Relaxed structures from a DFT study of one Y atom on free-standing pristine monolayer 1T-PtSe2

They can include metastable forms and reference structures, such as a clean host or a free molecule. Learned potentials proposed many of the starting structures, and made any amorphous part.

A slab (16 Pt, 32 Se and 1 Y atoms, net moment 1 μB), relaxed in r2SCAN+rVV10:
49
Lattice="14.737 0 0 -7.3685 12.7626 0 0 0 17" pbc="T T F"
Se 4.728 2.705 6.697
Se -4.335 12.38 6.661
Se 1.031 2.735 6.778
Se 2.777 5.882 6.827
Se -0.856 12.242 6.831
Se 8.444 2.684 6.931
Se -0.956 5.845 6.927
Se 6.547 5.971 6.922
Se -2.806 9.042 6.942
Se 0.899 9.037 6.944
Se 10.16 5.895 6.992
Se 12.033 2.579 7.137
Se 4.584 9.085 7.126
Se 2.832 12.201 7.11
Se 8.201 9.176 7.216
Se 6.356 12.171 7.362
Pt 2.923 1.701 8.044
Pt 6.509 1.627 8.127
Pt 4.656 4.805 8.102
Pt 0.945 4.796 8.179
Pt -2.73 11.205 8.184
Pt -2.752 4.797 8.32
Pt 8.331 4.817 8.275
Pt 2.704 7.934 8.289
Pt -4.619 8.017 8.34
Pt -0.957 7.975 8.256
Pt 0.885 11.155 8.283
Pt 10.127 1.584 8.409
Pt -0.818 1.669 8.401
Pt 6.388 7.943 8.447
Pt -6.314 11.282 8.391
Pt 4.413 11.046 8.65
Se 4.678 0.602 9.425
Se 2.847 3.776 9.443
Se 6.444 3.73 9.489
Se 8.194 0.534 9.595
Se 1.261 0.781 9.6
Se -0.845 3.792 9.614
Se 4.502 6.764 9.604
Se -2.765 6.932 9.618
Se 0.872 6.867 9.567
Se -0.968 10.107 9.575
Se -4.504 10.19 9.612
Se 10.131 3.752 9.662
Se 8.297 6.899 9.677
Se 2.504 9.951 9.76
Se 11.42 0.316 10.178
Se 5.75 9.54 10.265
Y 6.568 12.073 10.339

A slab (16 Pt, 32 Se and 1 Y atoms, net moment 1 μB), relaxed in r2SCAN+rVV10:
49
Lattice="14.737 0 0 -7.3685 12.7626 0 0 0 17" pbc="T T F"
Se 4.624 2.68 6.319
Se 8.287 2.66 6.301
Se 11.95 2.68 6.318
Se 6.438 5.822 6.32
Se 10.136 5.823 6.32
Se -0.895 12.24 6.319
Se 2.733 12.24 6.318
Se 0.919 2.653 6.359
Se -0.919 5.853 6.356
Se 2.757 5.853 6.357
Se -2.772 9.045 6.361
Se 0.919 9.036 6.356
Se 4.61 9.045 6.36
Se 8.287 9.047 6.372
Se -4.612 12.229 6.371
Se 6.45 12.228 6.371
Pt 6.451 1.6 7.646
Pt 10.123 1.6 7.646
Pt 8.287 4.78 7.647
Pt 2.79 1.605 7.67
Pt 13.784 1.604 7.669
Pt 0.919 4.787 7.683
Pt 4.603 4.787 7.672
Pt 11.971 4.787 7.672
Pt 6.453 7.949 7.671
Pt 10.121 7.948 7.671
Pt -0.923 7.977 7.684
Pt 2.761 7.977 7.684
Pt -2.744 11.19 7.67
Pt 0.919 11.168 7.671
Pt 4.582 11.19 7.67
Pt 8.287 11.168 7.707
Se 4.615 0.54 8.999
Se 8.287 0.544 8.98
Se 11.959 0.54 8.999
Se -0.934 3.727 9.002
Se 2.771 3.728 9.003
Se 6.455 3.718 8.98
Se 10.119 3.717 8.98
Se -2.767 6.903 9.003
Se 0.919 6.914 9.014
Se 4.605 6.903 9.003
Se 8.287 6.9 9
Se -0.914 10.112 9.003
Se 2.752 10.112 9.002
Se 0.919 0.567 9.129
Se -4.578 10.088 9.131
Se 6.415 10.088 9.131
Y -6.45 11.169 10.699

A slab (16 Pt, 32 Se and 1 Y atoms, net moment 1 μB), relaxed in r2SCAN+rVV10:
49
Lattice="14.737 0 0 -7.3685 12.7626 0 0 0 17" pbc="T T F"
Se 4.668 2.647 6.319
Se 8.297 2.647 6.318
Se 2.82 5.849 6.319
Se 6.483 5.829 6.3
Se 10.146 5.849 6.318
Se 4.634 8.991 6.319
Se 8.332 8.992 6.319
Se 0.952 2.636 6.371
Se 12.014 2.636 6.37
Se -0.885 5.821 6.361
Se -2.723 9.022 6.356
Se 0.953 9.022 6.356
Se -4.576 12.214 6.36
Se -0.885 12.206 6.356
Se 2.805 12.214 6.359
Se 6.483 12.214 6.37
Pt 4.647 4.769 7.646
Pt 8.319 4.769 7.645
Pt 6.483 7.949 7.646
Pt -0.886 1.575 7.705
Pt 2.82 1.596 7.671
Pt 6.483 1.575 7.671
Pt 10.146 1.596 7.669
Pt -2.757 4.773 7.67
Pt 0.986 4.773 7.671
Pt -4.57 7.956 7.671
Pt -0.885 7.956 7.683
Pt 2.799 7.956 7.672
Pt -6.419 11.117 7.671
Pt -2.727 11.147 7.683
Pt 0.956 11.147 7.683
Pt 4.649 11.117 7.67
Se 4.65 0.518 9.002
Se 8.316 0.518 9.001
Se 2.812 3.709 9
Se 6.483 3.713 8.979
Se 10.155 3.709 8.999
Se -2.738 6.897 9.002
Se 0.967 6.897 9.003
Se 4.651 6.887 8.979
Se 8.315 6.887 8.979
Se -4.571 10.072 9.002
Se -0.885 10.083 9.013
Se 2.8 10.072 9.002
Se 6.483 10.068 9
Se 0.985 0.495 9.13
Se 11.981 0.494 9.129
Se -0.886 3.734 9.131
Y -0.886 1.573 10.7

A slab (16 Pt, 32 Se and 1 Y atoms, net moment 1 μB), relaxed in r2SCAN+rVV10:
49
Lattice="14.737 0 0 -7.3685 12.7626 0 0 0 17" pbc="T T F"
Se 6.411 5.717 6.696
Se 4.584 8.731 6.66
Se 2.728 5.786 6.83
Se 10.14 5.819 6.826
Se 8.288 8.909 6.778
Se 4.538 2.513 6.929
Se 8.331 2.51 6.92
Se -0.926 5.868 6.942
Se -2.763 9.07 6.924
Se 0.932 9.075 6.939
Se -0.908 12.181 6.989
Se 0.846 2.611 7.107
Se 12.009 2.653 7.126
Se -4.715 12.217 7.13
Se 2.912 12.239 7.215
Se 6.428 12.34 7.358
Pt 6.446 7.783 8.04
Pt 4.589 4.715 8.127
Pt 8.267 4.731 8.1
Pt 2.766 7.927 8.183
Pt 10.116 7.949 8.177
Pt 6.44 1.542 8.273
Pt 0.915 4.82 8.28
Pt -2.784 4.857 8.288
Pt -0.918 8.006 8.253
Pt -2.772 11.15 8.316
Pt 0.951 11.157 8.338
Pt 2.742 1.601 8.404
Pt 10.118 1.662 8.447
Pt 4.627 10.994 8.386
Pt 8.288 11.046 8.401
Pt -0.944 1.819 8.65
Se 4.618 6.815 9.425
Se 8.28 6.812 9.44
Se 6.443 3.719 9.488
Se 2.799 3.8 9.594
Se 10.04 3.887 9.604
Se 0.933 6.948 9.573
Se -2.791 6.978 9.564
Se 6.482 9.685 9.592
Se -4.597 10.002 9.61
Se 2.776 9.971 9.609
Se -0.917 10.094 9.615
Se 4.617 0.515 9.657
Se 8.26 0.53 9.677
Se -0.938 4.02 9.758
Se 0.999 1.106 10.17
Se 11.821 1.415 10.264
Y 6.234 12.201 10.34

A slab (16 Pt, 32 Se and 1 Y atoms, net moment 1 μB), relaxed in r2SCAN+rVV10:
49
Lattice="14.737 0 0 -7.3685 12.7626 0 0 0 17" pbc="T T F"
Pt 4.823 11.045 6.734
Se 4.512 8.682 6.991
Se 6.714 12.497 6.994
Se 2.677 12.286 7.14
Se 8.338 2.615 7.234
Se 0.913 2.67 7.24
Se 4.625 2.652 7.21
Se 2.753 5.856 7.239
Se 6.432 5.862 7.205
Se 10.134 5.862 7.233
Se -2.769 9.039 7.232
Se 8.251 9.067 7.229
Se -4.621 12.244 7.205
Se -0.855 12.218 7.234
Se 11.981 2.671 7.289
Se -0.932 5.86 7.267
Se 0.918 9.035 7.287
Pt 2.774 1.604 8.545
Pt 4.607 4.778 8.544
Pt 8.286 4.784 8.53
Pt -2.759 11.178 8.53
Pt 6.468 1.588 8.553
Pt 10.157 1.603 8.624
Pt -0.899 1.662 8.617
Pt -2.776 4.809 8.596
Pt 0.913 4.795 8.579
Pt 2.721 7.931 8.614
Pt -0.943 7.983 8.595
Pt 6.426 7.972 8.554
Pt 10.111 7.993 8.557
Pt 0.931 11.148 8.622
Pt -6.45 11.195 8.555
Y 4.517 11.228 9.309
Se 4.614 0.536 9.861
Se 8.294 0.534 9.922
Se 0.948 0.553 9.898
Se 2.772 3.722 9.88
Se 6.452 3.72 9.861
Se -0.917 3.778 9.939
Se 10.098 3.762 9.905
Se -2.795 6.937 9.907
Se 0.88 6.89 9.937
Se 4.604 6.887 9.895
Se 8.273 6.902 9.863
Se -4.6 10.13 9.863
Se -0.967 10.12 9.904
Se 6.782 9.914 10.145
Se 12.007 1.01 10.266
Se 2.375 9.844 10.26

A slab (16 Pt, 32 Se and 1 Y atoms, net moment 1 μB), relaxed in r2SCAN+rVV10:
49
Lattice="14.737 0 0 -7.3685 12.7626 0 0 0 17" pbc="T T F"
Se 11.557 2.928 6.722
Se 6.489 11.783 6.773
Se 1.262 2.839 6.866
Se 4.61 2.634 7.15
Se 8.236 2.646 7.102
Se 6.412 5.832 7.104
Se -0.921 5.875 7.104
Se 2.747 5.861 7.146
Se 10.085 5.88 7.067
Se -2.755 9.043 7.13
Se 0.927 9.045 7.148
Se 4.574 9.01 7.11
Se 8.292 8.995 7.079
Se -4.578 12.211 7.125
Se 2.768 12.229 7.088
Se -0.912 12.228 7.152
Y 13.701 1.581 7.703
Pt 10.137 1.619 8.381
Pt 0.9 4.788 8.45
Pt 8.264 4.784 8.412
Pt 11.927 4.83 8.381
Pt 6.434 7.959 8.418
Pt 10.124 7.969 8.432
Pt 8.316 11.105 8.41
Pt 4.631 11.166 8.395
Pt 2.766 1.568 8.464
Pt 6.452 1.587 8.482
Pt 4.584 4.773 8.454
Pt -0.919 7.983 8.461
Pt 2.76 7.98 8.479
Pt -2.749 11.158 8.471
Pt 0.942 11.175 8.458
Se 10.127 3.731 9.715
Se 8.278 6.904 9.744
Se 6.454 10.096 9.731
Se 4.596 0.518 9.812
Se 8.358 0.546 9.776
Se 2.724 3.699 9.783
Se 6.441 3.727 9.778
Se -2.771 6.899 9.764
Se 0.905 6.897 9.8
Se 4.606 6.904 9.778
Se -4.607 10.088 9.778
Se -0.898 10.106 9.801
Se 2.81 10.148 9.777
Se 11.884 0.487 9.87
Se 1.205 0.263 10.038
Se -1.017 4.067 10.001
Pt -0.692 1.701 10.278

A slab (16 Pt, 32 Se and 1 Y atoms, net moment 1 μB), relaxed in r2SCAN+rVV10:
49
Lattice="14.737 0 0 -7.3685 12.7626 0 0 0 17" pbc="T T F"
Y 0.708 0.562 6.661
Se 6.293 11.351 6.736
Se -4.529 11.655 6.827
Se 8.273 8.745 7.241
Se 2.733 12.235 7.325
Se -0.909 12.25 7.342
Se 8.293 2.671 7.385
Se 4.613 2.763 7.391
Se 11.986 2.793 7.392
Se 0.957 3.079 7.409
Se 6.419 5.787 7.435
Se 10.143 5.816 7.426
Se 4.514 8.879 7.397
Se -2.728 8.965 7.405
Se 0.916 9.046 7.512
Se -0.909 5.951 7.574
Se 2.753 5.954 7.559
Pt 8.266 10.946 8.35
Pt 2.762 1.72 8.603
Pt -0.899 1.771 8.615
Pt 4.591 11.103 8.554
Pt -2.784 11.163 8.595
Pt 6.438 1.615 8.685
Pt 10.161 1.608 8.663
Pt 8.292 4.758 8.747
Pt 6.426 7.908 8.712
Pt 10.125 7.944 8.719
Pt 0.913 11.222 8.727
Pt -2.76 4.838 8.817
Pt 4.589 4.816 8.823
Pt -0.939 8.05 8.872
Pt 2.74 8.034 8.9
Pt 0.919 4.982 8.958
Se 0.901 0.422 9.644
Se 12.122 0.525 9.787
Se 4.495 0.546 9.87
Se 6.483 10.112 9.874
Se -4.681 10.153 9.891
Se 8.302 0.583 10.012
Se 6.447 3.696 10.076
Se 10.143 3.691 10.061
Se 8.284 6.897 10.057
Se -0.989 10.252 10.07
Se 2.805 10.255 10.081
Se 2.761 3.86 10.224
Se 4.613 6.946 10.174
Se -2.799 6.979 10.169
Se -0.942 4.035 10.339
Se 0.885 7.047 10.304

A slab (16 Pt, 32 Se and 1 Y atoms, net moment 1 μB), relaxed in r2SCAN+rVV10:
49
Lattice="14.737 0 0 -7.3685 12.7626 0 0 0 17" pbc="T T F"
Se 11.703 2.809 6.306
Se 8.282 8.734 6.306
Se 8.25 2.653 6.437
Se 6.421 5.822 6.437
Se 10.113 5.841 6.448
Se -0.923 5.824 6.547
Se 2.715 5.825 6.538
Se 0.89 9.025 6.51
Se 4.577 9.036 6.471
Se -2.788 9.054 6.546
Se -0.968 12.205 6.538
Se 2.744 12.211 6.471
Se 6.466 12.244 6.495
Se 4.478 2.587 6.591
Se 0.99 2.577 6.77
Se -4.644 12.334 6.77
Pt 6.43 1.581 7.829
Pt 10.059 1.612 7.761
Pt 13.71 1.67 7.751
Pt 4.582 4.781 7.828
Pt 8.26 4.771 7.765
Pt 11.939 4.778 7.821
Pt 6.424 7.909 7.761
Pt 2.743 7.972 7.827
Pt 10.106 7.953 7.822
Pt 8.299 11.042 7.751
Pt 0.905 11.155 7.827
Pt 4.588 11.16 7.802
Pt 0.914 4.783 7.928
Pt -0.939 7.968 7.858
Pt -2.771 11.166 7.928
Pt 2.824 1.632 8.236
Se 8.274 0.527 9.14
Se 11.887 0.541 9.138
Se 6.442 3.722 9.129
Se 10.08 3.716 9.109
Se 4.591 6.905 9.14
Se 8.256 6.875 9.109
Se 6.41 10.027 9.138
Se 2.757 10.102 9.141
Se -0.976 3.696 9.182
Se -2.785 6.902 9.184
Se 0.91 6.939 9.19
Se -4.658 10.073 9.182
Se -0.906 10.085 9.19
Se 4.759 0.493 9.316
Se 2.804 3.878 9.316
Y 7.356 12.757 9.6
Se 2.024 1.171 10.694

A slab (16 Pt, 32 Se and 1 Y atoms, net moment 1 μB), relaxed in r2SCAN+rVV10:
49
Lattice="14.737 0 0 -7.3685 12.7626 0 0 0 17" pbc="T T F"
Se 11.716 2.74 6.149
Se 8.2 8.63 6.125
Se -4.64 12.01 6.204
Se 0.695 2.766 6.318
Se -0.928 5.794 6.348
Se 10.059 5.813 6.26
Se -2.81 9.013 6.306
Se 8.213 2.601 6.361
Se 6.385 5.794 6.389
Se 0.909 8.972 6.369
Se 4.554 8.961 6.396
Se -0.914 12.19 6.394
Se 2.742 12.161 6.352
Se 6.409 12.207 6.366
Se 2.721 5.721 6.532
Se 4.542 2.514 6.675
Pt 10.111 1.552 7.639
Pt 13.647 1.601 7.64
Pt 8.266 4.746 7.65
Pt 11.901 4.748 7.602
Pt -0.981 7.943 7.649
Pt 10.074 7.92 7.606
Pt 8.243 11.043 7.595
Pt 2.725 7.913 7.749
Pt 6.402 7.907 7.703
Pt -2.799 11.116 7.659
Pt 0.918 11.095 7.699
Pt 4.579 11.11 7.692
Pt 6.528 1.486 7.803
Pt 4.643 4.722 7.8
Pt 0.789 4.779 7.844
Y 1.54 0.885 8.184
Se -4.677 10.042 8.933
Se 11.953 0.486 8.989
Pt 3.693 2.364 8.981
Se -1.097 3.658 9.038
Se 10.104 3.687 8.95
Se -2.82 6.876 8.963
Se 8.279 6.864 8.987
Se 2.749 10.048 9.039
Se -0.963 10.053 9.006
Se 6.461 10.07 8.975
Se 8.384 0.432 9.059
Se 6.527 3.684 9.109
Se 4.579 6.881 9.108
Se 0.816 6.958 9.087
Se 4.856 0.248 9.276
Se 2.374 4.253 9.702
Se 2.054 2.187 10.875

A slab (16 Pt, 32 Se and 1 Y atoms, net moment 1 μB), relaxed in r2SCAN+rVV10:
49
Lattice="14.737 0 0 -7.3685 12.7626 0 0 0 17" pbc="T T F"
Se 0.659 2.831 6.661
Se 11.873 2.755 6.697
Se -0.963 5.914 6.831
Se 2.728 12.239 6.827
Se 6.327 12.301 6.776
Se 8.135 2.697 6.922
Se 2.783 5.823 6.94
Se 10.034 5.983 6.931
Se 0.935 9.035 6.944
Se 4.628 9.025 6.926
Se 6.395 5.863 6.991
Se -2.771 9.129 7.111
Se 8.33 9.142 7.135
Se -0.949 12.203 7.128
Se 4.534 2.525 7.215
Se -4.505 12.191 7.36
Pt 13.646 1.694 8.043
Pt 10.091 1.642 8.102
Pt 11.917 4.837 8.127
Pt 0.873 4.808 8.183
Pt 4.586 11.195 8.178
Pt 4.578 4.765 8.338
Pt 8.243 4.819 8.275
Pt -0.892 7.965 8.283
Pt 2.784 7.959 8.254
Pt 6.433 7.992 8.319
Pt 0.989 11.15 8.289
Pt 6.507 1.574 8.448
Pt 2.598 1.663 8.386
Pt -4.592 7.991 8.409
Pt 8.176 11.231 8.399
Pt -2.561 11.074 8.653
Se 11.887 0.591 9.442
Se -1.017 3.762 9.425
Se 10.127 3.728 9.489
Se 8.473 0.529 9.604
Se 0.536 0.711 9.596
Se 2.638 3.776 9.609
Se -2.717 6.842 9.596
Se 0.943 6.884 9.575
Se 4.59 6.913 9.616
Se 2.83 10.096 9.566
Se 6.351 10.147 9.612
Se 6.456 3.749 9.677
Se 8.265 6.91 9.661
Se -0.657 9.968 9.761
Se -4.14 9.745 10.18
Se 5.441 0.225 10.269
Y -4.529 12.426 10.339

A slab (16 Pt, 32 Se and 1 Y atoms, net moment 1 μB), relaxed in r2SCAN+rVV10:
49
Lattice="14.737 0 0 -7.3685 12.7626 0 0 0 17" pbc="T T F"
Pt 2.752 1.848 6.732
Se 4.96 2.749 6.995
Se 0.551 2.761 6.977
Se -4.603 12.129 7.137
Se 8.287 2.643 7.237
Se 11.967 2.645 7.232
Se -0.925 5.829 7.198
Se 2.762 5.8 7.222
Se 6.445 5.826 7.202
Se 10.127 5.867 7.205
Se 0.928 9.032 7.227
Se 4.596 9.033 7.227
Se -2.783 9.103 7.23
Se 8.306 9.102 7.229
Se -0.912 12.228 7.286
Se 2.762 12.212 7.261
Se 6.438 12.228 7.281
Pt 0.899 4.769 8.546
Pt 8.297 4.788 8.542
Pt 11.961 4.789 8.538
Pt -4.607 7.995 8.547
Pt -0.93 7.972 8.524
Pt 6.453 7.972 8.525
Pt 6.511 1.577 8.616
Pt 10.13 1.581 8.573
Pt 13.749 1.58 8.606
Pt 4.621 4.766 8.551
Pt 2.762 7.948 8.551
Pt 0.93 11.141 8.591
Pt 4.596 11.142 8.59
Pt -2.748 11.182 8.621
Pt 8.274 11.184 8.617
Y 2.774 1.483 9.308
Se 8.336 0.503 9.935
Se 11.929 0.506 9.931
Se -0.951 3.732 9.888
Se 6.472 3.732 9.895
Se 10.13 3.727 9.875
Se -2.77 6.916 9.855
Se 0.898 6.901 9.857
Se 4.625 6.9 9.857
Se 8.292 6.917 9.856
Se -4.607 10.103 9.919
Se -0.907 10.05 9.902
Se 2.763 10.061 9.902
Se 6.434 10.053 9.899
Se 2.757 4.104 10.14
Se 0.498 0.326 10.253
Se 5.035 0.315 10.268

A slab (16 Pt, 32 Se and 1 Y atoms, net moment 1 μB), relaxed in r2SCAN+rVV10:
49
Lattice="14.737 0 0 -7.3685 12.7626 0 0 0 17" pbc="T T F"
Y 1.135 0.325 6.671
Se -3.672 12.533 6.834
Se 0.462 2.945 6.937
Se 4.836 2.754 7.331
Se 6.125 12.077 7.336
Se 11.828 2.675 7.38
Se -0.974 5.901 7.4
Se 2.77 5.854 7.437
Se 10.102 5.867 7.432
Se -2.732 9.021 7.4
Se 8.186 8.981 7.41
Se 8.339 2.666 7.486
Se 6.452 5.86 7.46
Se -0.703 12.224 7.48
Se 0.917 9.04 7.551
Se 4.531 9.004 7.566
Se 2.702 12.195 7.569
Pt 3 1.624 8.463
Pt 13.724 1.595 8.54
Pt 8.145 11.112 8.605
Pt 0.876 4.766 8.654
Pt 11.935 4.796 8.729
Pt 10.108 8.01 8.714
Pt -2.652 11.178 8.657
Pt 6.528 1.599 8.793
Pt 10.131 1.589 8.841
Pt 4.614 4.783 8.765
Pt 8.293 4.807 8.79
Pt -0.948 7.958 8.808
Pt 6.406 7.953 8.828
Pt 2.729 7.917 8.864
Pt 0.935 11.122 8.948
Pt 4.497 11.091 8.92
Se 1.022 0.572 9.661
Se -4.677 10.251 9.832
Se -0.944 3.644 9.947
Se 2.711 3.601 9.91
Se 4.73 0.472 10.067
Se 12.043 0.548 10.112
Se 6.448 3.732 10.11
Se 10.138 3.745 10.118
Se 0.88 6.791 10.112
Se -2.816 6.915 10.076
Se 8.3 6.947 10.096
Se 8.304 0.523 10.226
Se 4.571 6.856 10.182
Se -1.006 10.074 10.179
Se 6.214 9.945 10.329
Se 2.753 10.001 10.285

A slab (16 Pt and 32 Se atoms), relaxed in r2SCAN+rVV10:
48
Lattice="14.737 0 0 -7.3685 12.7626 0 0 0 17" pbc="T T F"
Se 4.603 8.807 6.982
Pt 4.617 11.164 7.044
Se 2.579 12.342 6.994
Se 6.651 12.356 6.985
Se 0.926 2.648 7.202
Se 8.293 2.643 7.2
Se 11.977 2.645 7.21
Se 4.609 2.661 7.228
Se -0.919 5.853 7.222
Se 2.779 5.856 7.201
Se 6.436 5.855 7.197
Se 10.137 5.853 7.218
Se -2.759 9.041 7.218
Se 0.939 9.051 7.207
Se 8.278 9.052 7.201
Se -4.612 12.244 7.197
Se -0.902 12.243 7.2
Pt 2.761 1.594 8.547
Pt 6.458 1.594 8.548
Pt 10.154 1.568 8.548
Pt 13.802 1.57 8.547
Pt 0.922 4.79 8.541
Pt 4.609 4.795 8.546
Pt 8.295 4.789 8.536
Pt 11.977 4.778 8.543
Pt -0.908 7.986 8.542
Pt 2.783 8.008 8.544
Pt 6.433 8.008 8.537
Pt 10.123 7.986 8.538
Pt -2.759 11.168 8.536
Pt 0.96 11.169 8.546
Pt 8.259 11.171 8.538
Se 0.909 0.524 9.871
Se 4.609 0.527 9.864
Se 8.309 0.525 9.873
Se -0.927 3.705 9.871
Se 2.761 3.728 9.866
Se 6.458 3.729 9.864
Se 10.141 3.706 9.868
Se -2.762 6.918 9.868
Se 0.938 6.935 9.869
Se 4.61 6.934 9.869
Se 8.275 6.936 9.863
Se -4.628 10.111 9.863
Se -0.896 10.11 9.866
Se 11.978 0.817 10.018
Se 2.527 9.966 10.012
Se 6.692 9.966 10.007
